Relaxed structures: R-3m PtCoO2(0001) on I4/mmm SnF4(001)

12 cells of PtCoO2(0001) on 5 of SnF4(001), with [1-210] along [110]; the film is strained by +2.1% and −1.8% in the plane and +0.2% along its normal. The learned potential PET-MAD placed the film on the substrate, for up to three pairs of terminations. DFT then relaxed up to 6 Å on each side of the interface, with the rest of the substrate held and the rest of the film rigid, and the same atoms of each slab alone.

The strained slab of R-3m PtCoO2(0001) alone (24 Co, 48 O and 24 Pt atoms), relaxed in r2SCAN+rVV10:
96
Lattice="4.0647 4.0647 0 -12.1941 8.1294 0 0 0 23.04" pbc="T T F"
Pt -0.25 3.126 6.609
Pt -2.96 3.803 6.609
Pt -5.67 4.481 6.609
Pt 1.782 5.158 6.609
Pt -0.928 5.836 6.609
Pt -3.638 6.513 6.609
Pt -6.347 7.191 6.609
Pt -9.057 7.868 6.609
Pt -11.767 8.545 6.609
Pt -4.315 9.223 6.609
Pt -7.025 9.9 6.609
Pt -9.735 10.578 6.609
O 0.41 0.431 8.664
O 2.442 2.464 8.664
O -0.268 3.142 8.664
O -2.978 3.819 8.664
O -5.687 4.496 8.664
O 1.764 5.173 8.664
O -0.945 5.851 8.664
O -3.655 6.528 8.664
O -6.365 7.206 8.664
O -9.075 7.883 8.664
O -4.333 9.239 8.664
O -7.042 9.916 8.664
Co 0.873 2 9.626
Co -1.836 2.677 9.626
Co -4.546 3.354 9.626
Co 2.906 4.032 9.626
Co 0.196 4.71 9.627
Co -2.514 5.387 9.626
Co -5.224 6.064 9.627
Co -7.933 6.742 9.626
Co -10.643 7.419 9.627
Co -3.191 8.097 9.626
Co -5.901 8.774 9.626
Co -8.611 9.451 9.626
O -0.695 1.536 10.598
O 1.338 3.568 10.597
O -1.373 4.245 10.598
O -4.082 4.923 10.597
O -6.792 5.6 10.597
O 0.66 6.278 10.598
O -2.05 6.955 10.598
O -4.76 7.633 10.597
O -7.47 8.31 10.598
O -10.179 8.988 10.597
O -5.437 10.342 10.597
O -8.147 11.02 10.597
Pt -0.695 1.54 12.603
Pt 1.337 3.572 12.603
Pt -1.372 4.25 12.603
Pt -4.082 4.927 12.603
Pt -6.792 5.605 12.603
Pt 0.66 6.282 12.603
Pt -2.05 6.96 12.603
Pt -4.76 7.637 12.603
Pt -7.47 8.315 12.603
Pt -10.179 8.992 12.603
Pt -5.437 10.347 12.603
Pt -8.147 11.024 12.603
O -0.692 1.547 14.574
O 1.34 3.579 14.574
O -1.37 4.257 14.574
O -4.079 4.934 14.574
O -6.789 5.612 14.574
O 0.663 6.289 14.574
O -2.047 6.967 14.574
O -4.757 7.644 14.574
O -7.467 8.322 14.574
O -10.176 8.999 14.574
O -5.434 10.354 14.574
O -8.144 11.031 14.574
Co -0.228 3.113 15.571
Co -2.938 3.791 15.571
Co -5.648 4.468 15.571
Co 1.804 5.146 15.571
Co -0.906 5.823 15.571
Co -3.616 6.5 15.571
Co -6.325 7.178 15.571
Co -9.035 7.855 15.571
Co -11.745 8.533 15.571
Co -4.293 9.21 15.571
Co -7.003 9.888 15.571
Co -9.713 10.565 15.571
O 0.908 1.976 16.441
O -1.801 2.653 16.441
O -4.511 3.331 16.441
O 2.941 4.008 16.441
O 0.231 4.686 16.441
O -2.479 5.363 16.441
O -5.189 6.041 16.441
O -7.898 6.718 16.441
O -10.608 7.396 16.441
O -3.156 8.073 16.441
O -5.866 8.75 16.441
O -8.576 9.428 16.441

The interface (24 Co, 100 F, 48 O, 24 Pt and 25 Sn atoms), relaxed in r2SCAN+rVV10:
221
Lattice="4.0647 4.0647 0 -12.1941 8.1294 0 0 0 44.8" pbc="T T F"
F -4.076 4.065 6.536
F -0.011 4.065 6.536
F 4.053 4.065 6.536
F -8.141 8.13 6.536
F -4.076 8.13 6.536
F -0.002 2.03 8.399
Sn -4.068 4.061 8.414
F -2.037 4.061 8.399
Sn -0.004 4.061 8.414
F 2.028 4.061 8.399
Sn 4.061 4.061 8.414
F -8.131 6.095 8.399
F -4.066 6.095 8.399
F -0.002 6.095 8.399
F -10.166 8.126 8.399
Sn -8.133 8.126 8.414
F -6.101 8.126 8.399
Sn -4.068 8.126 8.414
F -2.037 8.126 8.399
F -8.131 10.159 8.399
F -0.004 0.002 10.304
F -4.069 4.067 10.304
F -0.004 4.067 10.304
F -8.133 8.132 10.304
F -4.069 8.132 10.304
F -2.034 2.034 10.437
F 2.03 2.034 10.437
F -6.099 6.099 10.437
F -2.034 6.099 10.437
F -6.099 10.163 10.437
Sn -2.032 2.032 12.328
F 0 2.032 12.328
Sn 2.032 2.032 12.328
F -6.097 4.065 12.328
F -2.032 4.065 12.328
F 2.032 4.065 12.328
F -8.129 6.097 12.328
Sn -6.097 6.097 12.328
F -4.065 6.097 12.328
Sn -2.032 6.097 12.328
F 0 6.097 12.328
F -10.162 8.129 12.328
F -6.097 8.129 12.328
F -8.129 10.162 12.328
Sn -6.097 10.162 12.328
F 0 0 14.231
F -2.032 2.032 14.228
F 2.032 2.032 14.228
F -4.065 4.065 14.231
F 0 4.065 14.231
F -6.097 6.097 14.228
F -2.032 6.097 14.228
F -8.129 8.129 14.231
F -4.065 8.129 14.231
F -6.097 10.162 14.228
Sn 0 0 16.131
F 0 2.032 16.131
F -6.097 4.065 16.131
Sn -4.065 4.065 16.131
F -2.032 4.065 16.131
Sn 0 4.065 16.131
F 2.032 4.065 16.131
F -8.129 6.097 16.131
F -4.065 6.097 16.131
F 0 6.097 16.131
F -10.162 8.129 16.131
Sn -8.129 8.129 16.131
F -6.097 8.129 16.131
Sn -4.065 8.129 16.131
F -8.129 10.162 16.131
F 0 0 18.032
F -2.032 2.032 18.034
F 2.032 2.032 18.034
F -4.065 4.065 18.032
F 0 4.065 18.032
F -6.097 6.097 18.034
F -2.032 6.097 18.034
F -8.129 8.129 18.032
F -4.065 8.129 18.032
F -6.097 10.162 18.034
Sn -2.032 2.032 19.934
F 0 2.032 19.934
Sn 2.032 2.032 19.934
F -6.097 4.065 19.934
F -2.032 4.065 19.934
F 2.032 4.065 19.934
F -8.129 6.097 19.934
Sn -6.097 6.097 19.934
F -4.065 6.097 19.934
Sn -2.032 6.097 19.934
F 0 6.097 19.934
F -10.162 8.129 19.934
F -6.097 8.129 19.934
F -8.129 10.162 19.934
Sn -6.097 10.162 19.934
F -2.038 2.038 21.824
F 2.023 2.041 21.823
F -4.049 4.074 21.844
F -6.103 6.1 21.824
F -2.036 6.102 21.824
F -6.108 10.162 21.824
F -0.007 4.045 21.859
F -12.18 8.141 21.867
F -8.114 8.123 21.866
F -4.065 8.125 21.859
F -6.098 4.068 23.742
Sn -4.066 4.064 23.732
Sn 0.005 4.065 23.747
F 0 6.098 23.738
Sn -4.061 8.132 23.748
F 0.001 2.032 23.801
F -2.031 4.061 23.789
F 2.038 4.062 23.758
F -8.129 6.101 23.774
F -4.057 6.098 23.781
Sn -12.19 8.127 23.755
F -10.159 8.133 23.786
Sn -8.125 8.13 23.755
F -6.093 8.12 23.78
F -8.117 10.16 23.76
F -4.107 4.04 25.602
F 0.042 4.101 25.618
F -8.131 8.146 25.628
F -4.05 8.157 25.619
F -8.135 12.152 25.627
O -0.08 0.974 28.125
O 1.951 3.001 28.106
O -0.763 3.674 28.132
O -3.46 4.357 28.138
O -6.173 5.033 28.106
O 1.277 5.713 28.109
O -1.435 6.385 28.108
O -4.144 7.057 28.124
O -6.848 7.74 28.114
O -9.567 8.42 28.11
O -4.821 9.774 28.105
O -7.531 10.451 28.105
Co 0.382 2.54 29
Co -2.329 3.215 29.006
Co -5.039 3.894 28.997
Co 2.413 4.572 28.995
Co -0.296 5.25 28.997
Co -3.004 5.927 29.004
Co -5.715 6.602 28.997
Co -8.426 7.282 28.989
Co -11.136 7.959 28.993
Co -3.683 8.637 28.992
Co -6.393 9.314 28.991
Co -9.103 9.992 28.99
O -1.186 2.071 30.001
O -3.898 2.748 29.999
O 0.85 4.107 29.997
O -1.86 4.786 30.003
O -4.575 5.46 30.001
O -7.285 6.138 29.994
O -9.992 6.816 29.993
O -2.539 7.496 29.997
O -5.25 8.173 29.995
O -7.96 8.848 29.992
O -10.667 9.526 29.996
O -8.638 11.556 29.994
Pt -1.191 2.077 31.978
Pt -3.902 2.754 31.977
Pt 0.842 4.111 31.976
Pt -1.868 4.788 31.979
Pt -4.58 5.465 31.978
Pt -7.29 6.143 31.974
Pt -9.998 6.82 31.974
Pt -2.546 7.499 31.976
Pt -5.256 8.176 31.975
Pt -7.966 8.852 31.973
Pt -10.675 9.53 31.976
Pt -8.643 11.561 31.974
O -1.196 2.08 33.981
O -3.905 2.758 33.981
O 0.837 4.113 33.981
O -1.873 4.79 33.981
O -4.583 5.468 33.981
O -7.293 6.145 33.981
O -10.002 6.823 33.981
O -2.55 7.5 33.981
O -5.26 8.178 33.981
O -7.97 8.855 33.981
O -10.68 9.532 33.981
O -8.647 11.565 33.981
Co -0.054 0.938 34.942
Co 1.979 2.97 34.942
Co -0.731 3.648 34.942
Co -3.441 4.325 34.942
Co -6.151 5.003 34.942
Co 1.301 5.68 34.942
Co -1.409 6.358 34.942
Co -4.119 7.035 34.942
Co -6.828 7.713 34.942
Co -9.538 8.39 34.942
Co -4.796 9.745 34.942
Co -7.506 10.422 34.942
O 0.41 2.507 35.878
O -2.3 3.184 35.878
O -5.01 3.862 35.878
O 2.442 4.539 35.878
O -0.267 5.217 35.878
O -2.977 5.894 35.878
O -5.687 6.572 35.878
O -8.397 7.249 35.878
O -11.107 7.927 35.878
O -3.655 8.604 35.878
O -6.364 9.281 35.878
O -9.074 9.959 35.878
Pt 0.407 2.533 37.979
Pt -2.303 3.211 37.979
Pt -5.013 3.888 37.979
Pt 2.439 4.566 37.979
Pt -0.271 5.243 37.979
Pt -2.981 5.921 37.979
Pt -5.69 6.598 37.979
Pt -8.4 7.276 37.979
Pt -11.11 7.953 37.979
Pt -3.658 8.63 37.979
Pt -6.368 9.308 37.979
Pt -9.078 9.985 37.979

The strained slab of R-3m PtCoO2(0001) alone (24 Co, 48 O and 24 Pt atoms), relaxed in r2SCAN+rVV10:
96
Lattice="4.0647 4.0647 0 -12.1941 8.1294 0 0 0 23.04" pbc="T T F"
O -0.077 0.96 6.573
O 1.956 2.993 6.574
O -0.754 3.67 6.574
O -3.464 4.348 6.574
O -6.174 5.025 6.573
O 1.278 5.703 6.574
O -1.432 6.38 6.574
O -4.141 7.058 6.574
O -6.851 7.735 6.574
O -9.561 8.412 6.574
O -4.819 9.767 6.574
O -7.529 10.445 6.573
Co 0.383 2.532 7.457
Co -2.326 3.21 7.457
Co -5.036 3.887 7.457
Co 2.416 4.565 7.457
Co -0.294 5.242 7.457
Co -3.004 5.92 7.457
Co -5.714 6.597 7.457
Co -8.423 7.275 7.457
Co -11.133 7.952 7.457
Co -3.681 8.629 7.457
Co -6.391 9.307 7.457
Co -9.101 9.984 7.457
O -1.183 2.067 8.459
O -3.893 2.744 8.459
O 0.849 4.099 8.459
O -1.861 4.777 8.459
O -4.571 5.454 8.459
O -7.28 6.131 8.459
O -9.99 6.809 8.459
O -2.538 7.486 8.459
O -5.248 8.164 8.459
O -7.958 8.841 8.459
O -10.667 9.518 8.459
O -8.635 11.551 8.459
Pt -1.189 2.07 10.439
Pt -3.899 2.747 10.439
Pt 0.844 4.102 10.439
Pt -1.866 4.78 10.439
Pt -4.576 5.457 10.439
Pt -7.286 6.135 10.439
Pt -9.996 6.812 10.439
Pt -2.544 7.489 10.439
Pt -5.253 8.167 10.439
Pt -7.963 8.844 10.439
Pt -10.673 9.522 10.439
Pt -8.641 11.554 10.439
O -1.192 2.07 12.444
O -3.902 2.748 12.444
O 0.841 4.103 12.444
O -1.869 4.78 12.444
O -4.579 5.457 12.444
O -7.289 6.135 12.444
O -9.999 6.812 12.444
O -2.547 7.49 12.444
O -5.256 8.167 12.444
O -7.966 8.845 12.444
O -10.676 9.522 12.444
O -8.644 11.555 12.444
Co -0.05 0.928 13.405
Co 1.982 2.96 13.405
Co -0.727 3.638 13.405
Co -3.437 4.315 13.405
Co -6.147 4.993 13.405
Co 1.305 5.67 13.405
Co -1.405 6.348 13.405
Co -4.115 7.025 13.405
Co -6.825 7.702 13.405
Co -9.534 8.38 13.405
Co -4.792 9.735 13.405
Co -7.502 10.412 13.405
O 0.414 2.497 14.34
O -2.296 3.174 14.34
O -5.006 3.852 14.34
O 2.446 4.529 14.34
O -0.264 5.207 14.34
O -2.974 5.884 14.34
O -5.683 6.562 14.34
O -8.393 7.239 14.34
O -11.103 7.916 14.34
O -3.651 8.594 14.34
O -6.361 9.271 14.34
O -9.07 9.949 14.34
Pt 0.41 2.523 16.442
Pt -2.299 3.201 16.442
Pt -5.009 3.878 16.442
Pt 2.443 4.556 16.442
Pt -0.267 5.233 16.442
Pt -2.977 5.91 16.442
Pt -5.687 6.588 16.442
Pt -8.396 7.265 16.442
Pt -11.106 7.943 16.442
Pt -3.654 8.62 16.442
Pt -6.364 9.298 16.442
Pt -9.074 9.975 16.442
